Monoclinic Te2AsPSe from first principles

Te2AsPSe was modelled from Te2As2Se (R-3m; itself a constructed crystal) by replacing 50% of the As by P in an ordered pattern.

Method
The geometry is from r2SCAN+D3(BJ) (our DFT code, 500 eV cutoff) under symmetry constraints. Single-point runs followed with G0W0@r2SCAN (VASP).

Computing times, on virtual CPUs of a shared AMD EPYC server
Method | k-points | One run
r2SCAN+D3(BJ) (our DFT code) | 7×4×7 | 2.2 min on 1 CPU
r2SCAN+D3(BJ) (VASP) | 7×4×7 | not given
r2SCAN+rVV10 (VASP) | 7×4×7 | not given
SCAN+rVV10 (VASP) | 7×4×7 | not given
B1WC (VASP) | 4×2×4 | not given
HSE06+D3(BJ) (VASP) | 4×2×4 | not given
G0W0@r2SCAN (VASP) | 4×2×4 | not given
One run is the wall time to compute the 10-atom cell from scratch, at fixed geometry with those k-points, plus any analysis of its bands, orbitals and charges, which differs between methods.

The G0W0@r2SCAN k-mesh misses a band edge, which was reached by a step of 0.30 eV along the r2SCAN+D3(BJ) bands. Spin-orbit coupling is left out of the properties listed below, though the crystal holds Te. The formation energy's elemental references include orthorhombic P.

Structure
data_Te2AsPSe
_symmetry_space_group_name_H-M 'C2/m'
_symmetry_Int_Tables_number 12
_cell_length_a 19.604
_cell_length_b 3.878
_cell_length_c 6.737
_cell_angle_alpha 90
_cell_angle_beta 96.56
_cell_angle_gamma 90
loop_
_atom_site_label
_atom_site_fract_x
_atom_site_fract_y
_atom_site_fract_z
P1 0.0845 0 0.6913
As1 0.5829 0 0.1957
Se1 0 0 0
Se2 0 0.5 0.5
Te1 0.3357 0 0.1223
Te2 0.1656 0 0.3995

Stability
At 0 K, r2SCAN+D3(BJ) finds it unstable, with imaginary vibration at the zone centre (down to 41i cm⁻¹), though local-orbital LDA in the program CP2K finds no imaginary vibration at the zone centre. In r2SCAN+D3(BJ) it is unstable against its elements.

Properties
Method | Band gap (eV) | Formation energy (eV/atom) | Volume per atom (Å³)
r2SCAN+D3(BJ) | 0.46 | 0.051 | 25.44
G0W0@r2SCAN | 0.57 | n/a | n/a

In r2SCAN+D3(BJ) the gap is indirect; the valence edge is mainly Te p and Se p. The machine-learned potential PET-OMAD-S+D3(BJ) disagrees on the volume per atom, giving 23.08 Å³. rVV10 in our DFT code disagrees on the band gap, giving 0.18 eV.